Relaxed structures: Fm-3m AgCl(100) on Cmc21 BaZnF4(010)

6 cells of AgCl(100) on 4 of BaZnF4(010), with [001] along [001]; the film is strained by +4.8% and +2.1% in the plane and −3.0% along its normal. The learned potential PET-MAD placed the film on the substrate, for up to three pairs of terminations. DFT then relaxed up to 6 Å on each side of the interface, with the rest of the substrate held and the rest of the film rigid, and the same atoms of each slab alone.

The interface (48 Ag, 24 Ba, 48 Cl, 96 F and 24 Zn atoms), relaxed in r2SCAN+rVV10:
240
Lattice="0 5.7647 0 -16.8513 0 0 0 0 56" pbc="T T F"
F -14.747 4.337 7.444
F -10.534 4.337 7.444
F -6.321 4.337 7.444
F -2.108 4.337 7.444
F -14.745 1.526 7.872
F -10.532 1.526 7.872
F -6.319 1.526 7.872
F -2.107 1.526 7.872
Ba -12.641 2.943 8.384
Ba -8.428 2.943 8.384
Ba -4.216 2.943 8.384
Ba -0.003 2.943 8.384
Zn -14.745 5.641 8.883
Zn -10.532 5.641 8.883
Zn -6.32 5.641 8.883
Zn -2.107 5.641 8.883
F -12.638 5.594 9.138
F -8.425 5.594 9.138
F -4.212 5.594 9.138
F 0.001 5.594 9.138
F -14.744 3.821 9.969
F -10.531 3.821 9.969
F -6.318 3.821 9.969
F -2.105 3.821 9.969
F -14.744 0.862 10.632
F -10.531 0.862 10.632
F -6.318 0.862 10.632
F -2.105 0.862 10.632
F -12.637 2.649 11.372
F -8.425 2.649 11.372
F -4.212 2.649 11.372
F 0.001 2.649 11.372
Zn -14.745 2.677 11.567
Zn -10.532 2.677 11.567
Zn -6.319 2.677 11.567
Zn -2.106 2.677 11.567
Ba -12.639 5.754 12.347
Ba -8.426 5.754 12.347
Ba -4.213 5.754 12.347
Ba 0 5.754 12.347
F -14.745 4.236 12.737
F -10.532 4.236 12.737
F -6.319 4.236 12.737
F -2.106 4.236 12.737
F -14.745 1.475 13.141
F -10.532 1.475 13.141
F -6.319 1.475 13.141
F -2.106 1.475 13.141
F -12.639 4.358 14.568
F -8.426 4.358 14.568
F -4.213 4.358 14.568
F 0 4.358 14.568
F -12.639 1.354 14.973
F -8.426 1.354 14.973
F -4.213 1.354 14.973
F 0 1.354 14.973
Ba -14.745 2.872 15.362
Ba -10.532 2.872 15.362
Ba -6.319 2.872 15.362
Ba -2.106 2.872 15.362
Zn -12.639 5.557 16.155
Zn -8.426 5.557 16.155
Zn -4.213 5.557 16.155
Zn 0 5.557 16.155
F -14.745 5.519 16.328
F -10.532 5.519 16.328
F -6.319 5.519 16.328
F -2.106 5.519 16.328
F -12.639 3.696 17.036
F -8.426 3.696 17.036
F -4.213 3.696 17.036
F 0 3.696 17.036
F -12.639 0.813 17.836
F -8.426 0.813 17.836
F -4.213 0.813 17.836
F 0 0.813 17.836
F -14.745 2.636 18.545
F -10.532 2.636 18.545
F -6.319 2.636 18.545
F -2.106 2.636 18.545
Zn -12.639 2.674 18.718
Zn -8.426 2.674 18.718
Zn -4.213 2.674 18.718
Zn 0 2.674 18.718
Ba -14.745 5.754 19.511
Ba -10.532 5.754 19.511
Ba -6.319 5.754 19.511
Ba -2.106 5.754 19.511
F -12.639 4.236 19.9
F -8.426 4.236 19.9
F -4.213 4.236 19.9
F 0 4.236 19.9
F -12.639 1.475 20.304
F -8.426 1.475 20.304
F -4.213 1.475 20.304
F 0 1.475 20.304
F -14.745 4.358 21.732
F -10.532 4.358 21.732
F -6.319 4.358 21.732
F -2.106 4.358 21.732
F -14.745 1.354 22.136
F -10.532 1.354 22.136
F -6.319 1.354 22.136
F -2.106 1.354 22.136
Ba -12.635 2.863 22.531
Ba -8.436 2.864 22.543
Ba -16.844 2.862 22.556
Ba -4.217 2.855 22.562
Zn -14.687 5.561 23.315
Zn -10.548 5.559 23.332
Zn -6.365 5.555 23.299
Zn -2.107 5.559 23.271
F -12.631 5.519 23.439
F -16.817 5.55 23.489
F -8.447 5.517 23.512
F -4.23 5.532 23.484
F -10.548 3.671 24.159
F -6.287 3.74 24.246
F -14.767 3.737 24.26
F -2.088 3.849 24.342
F -2.107 0.986 24.816
F -6.353 0.903 24.923
F -14.675 0.88 24.987
F -10.572 0.902 24.971
F -8.399 2.653 25.744
F -4.174 2.723 25.693
F -0.02 2.709 25.688
F -12.681 2.629 25.83
Zn -10.546 2.748 25.9
Zn -14.764 2.708 25.983
Zn -6.299 2.706 25.96
Zn -2.102 2.656 26.018
Ba -4.193 5.619 26.35
Ba -0.011 5.614 26.323
Ba -8.426 0.114 26.673
F -10.567 4.455 26.791
Ba -12.652 0.156 26.859
F -14.678 4.34 27.04
F -6.392 4.339 27
F -2.093 4.23 27.149
F -2.08 1.188 27.31
F -5.985 1.435 27.403
F -15.129 1.497 27.499
F -10.473 1.592 27.476
Ag -16.392 2.077 29.539
Cl -12.918 1.839 29.645
Ag -4.895 2.172 29.628
Cl -4.771 5.039 29.605
Cl -16.377 5.094 29.592
Cl -9.987 5.028 29.738
Ag -2.17 5.261 29.703
Cl -7.621 2.018 29.754
Ag -10.29 2.349 29.788
Cl -2.145 2.345 29.947
Ag -7.385 4.75 29.866
Ag -14.252 3.855 30.169
Cl -15.932 2.139 32.291
Ag -13.173 1.95 32.376
Ag -7.637 2.101 32.4
Cl -4.862 2.152 32.388
Cl -13.221 4.944 32.358
Ag -16.074 5.032 32.394
Ag -10.378 5.043 32.351
Ag -4.745 5.036 32.37
Cl -1.959 5.134 32.44
Cl -10.44 2.135 32.463
Ag -2.034 2.259 32.493
Cl -7.511 4.999 32.493
Ag -16.011 2.121 35.068
Cl -13.202 2.121 35.068
Ag -10.394 2.121 35.068
Cl -7.585 2.121 35.068
Ag -4.777 2.121 35.068
Cl -1.968 2.121 35.068
Cl -16.011 5.004 35.068
Ag -13.202 5.004 35.068
Cl -10.394 5.004 35.068
Ag -7.585 5.004 35.068
Cl -4.777 5.004 35.068
Ag -1.968 5.004 35.068
Cl -16.011 2.121 37.737
Ag -13.202 2.121 37.737
Cl -10.394 2.121 37.737
Ag -7.585 2.121 37.737
Cl -4.777 2.121 37.737
Ag -1.968 2.121 37.737
Ag -16.011 5.004 37.737
Cl -13.202 5.004 37.737
Ag -10.394 5.004 37.737
Cl -7.585 5.004 37.737
Ag -4.777 5.004 37.737
Cl -1.968 5.004 37.737
Ag -16.011 2.121 40.406
Cl -13.202 2.121 40.406
Ag -10.394 2.121 40.406
Cl -7.585 2.121 40.406
Ag -4.777 2.121 40.406
Cl -1.968 2.121 40.406
Cl -16.011 5.004 40.406
Ag -13.202 5.004 40.406
Cl -10.394 5.004 40.406
Ag -7.585 5.004 40.406
Cl -4.777 5.004 40.406
Ag -1.968 5.004 40.406
Cl -16.011 2.121 43.075
Ag -13.202 2.121 43.075
Cl -10.394 2.121 43.075
Ag -7.585 2.121 43.075
Cl -4.777 2.121 43.075
Ag -1.968 2.121 43.075
Ag -16.011 5.004 43.075
Cl -13.202 5.004 43.075
Ag -10.394 5.004 43.075
Cl -7.585 5.004 43.075
Ag -4.777 5.004 43.075
Cl -1.968 5.004 43.075
Cl -13.187 2.133 45.708
Cl -7.57 2.133 45.708
Cl -1.953 2.133 45.708
Cl -15.996 5.015 45.708
Cl -10.379 5.015 45.708
Cl -4.762 5.015 45.708
Ag -15.995 2.132 45.828
Ag -10.378 2.132 45.828
Ag -4.761 2.132 45.828
Ag -13.187 5.014 45.828
Ag -7.569 5.014 45.828
Ag -1.952 5.014 45.828
Ag -13.194 2.128 48.347
Ag -7.577 2.128 48.347
Ag -1.959 2.128 48.347
Ag -16.002 5.011 48.347
Ag -10.385 5.011 48.347
Ag -4.768 5.011 48.347
Cl -16.005 2.134 48.533
Cl -10.388 2.134 48.533
Cl -4.771 2.134 48.533
Cl -13.196 5.016 48.533
Cl -7.579 5.016 48.533
Cl -1.962 5.016 48.533

The strained slab of Fm-3m AgCl(100) alone (48 Ag and 48 Cl atoms), relaxed in r2SCAN+rVV10:
96
Lattice="0 5.7647 0 -16.8513 0 0 0 0 32" pbc="T T F"
Cl -12.793 1.608 6.584
Cl -7.168 1.606 6.579
Cl -1.554 1.605 6.58
Cl -15.594 4.487 6.579
Cl -9.994 4.489 6.585
Cl -4.353 4.492 6.583
Ag -4.21 1.345 6.939
Ag -12.651 4.226 6.933
Ag -15.442 1.328 6.954
Ag -9.826 1.327 6.952
Ag -7.003 4.206 6.959
Ag -1.399 4.212 6.95
Ag -13.206 2.123 9.216
Ag -7.591 2.117 9.217
Ag -1.974 2.117 9.215
Ag -16.012 4.999 9.218
Ag -10.399 5.002 9.219
Ag -4.778 5.002 9.217
Cl -16.016 2.147 9.373
Cl -10.395 2.147 9.373
Cl -4.78 2.142 9.371
Cl -13.205 5.026 9.373
Cl -7.588 5.028 9.372
Cl -1.967 5.028 9.373
Ag -16.013 2.105 11.986
Cl -13.205 2.105 11.986
Ag -10.396 2.105 11.986
Cl -7.587 2.105 11.986
Ag -4.779 2.105 11.986
Cl -1.97 2.105 11.986
Cl -16.013 4.987 11.986
Ag -13.205 4.987 11.986
Cl -10.396 4.987 11.986
Ag -7.587 4.987 11.986
Cl -4.779 4.987 11.986
Ag -1.97 4.987 11.986
Cl -16.013 2.105 14.655
Ag -13.205 2.105 14.655
Cl -10.396 2.105 14.655
Ag -7.587 2.105 14.655
Cl -4.779 2.105 14.655
Ag -1.97 2.105 14.655
Ag -16.013 4.987 14.655
Cl -13.205 4.987 14.655
Ag -10.396 4.987 14.655
Cl -7.587 4.987 14.655
Ag -4.779 4.987 14.655
Cl -1.97 4.987 14.655
Ag -16.013 2.105 17.324
Cl -13.205 2.105 17.324
Ag -10.396 2.105 17.324
Cl -7.587 2.105 17.324
Ag -4.779 2.105 17.324
Cl -1.97 2.105 17.324
Cl -16.013 4.987 17.324
Ag -13.205 4.987 17.324
Cl -10.396 4.987 17.324
Ag -7.587 4.987 17.324
Cl -4.779 4.987 17.324
Ag -1.97 4.987 17.324
Cl -16.013 2.105 19.993
Ag -13.205 2.105 19.993
Cl -10.396 2.105 19.993
Ag -7.587 2.105 19.993
Cl -4.779 2.105 19.993
Ag -1.97 2.105 19.993
Ag -16.013 4.987 19.993
Cl -13.205 4.987 19.993
Ag -10.396 4.987 19.993
Cl -7.587 4.987 19.993
Ag -4.779 4.987 19.993
Cl -1.97 4.987 19.993
Cl -13.19 2.116 22.626
Cl -7.572 2.116 22.626
Cl -1.955 2.116 22.626
Cl -15.998 4.999 22.626
Cl -10.381 4.999 22.626
Cl -4.764 4.999 22.626
Ag -15.997 2.115 22.746
Ag -10.38 2.115 22.746
Ag -4.763 2.115 22.746
Ag -13.189 4.998 22.746
Ag -7.572 4.998 22.746
Ag -1.955 4.998 22.746
Ag -13.196 2.112 25.265
Ag -7.579 2.112 25.265
Ag -1.962 2.112 25.265
Ag -16.004 4.995 25.265
Ag -10.387 4.995 25.265
Ag -4.77 4.995 25.265
Cl -16.007 2.118 25.451
Cl -10.39 2.118 25.451
Cl -4.773 2.118 25.451
Cl -13.198 5 25.451
Cl -7.581 5 25.451
Cl -1.964 5 25.451
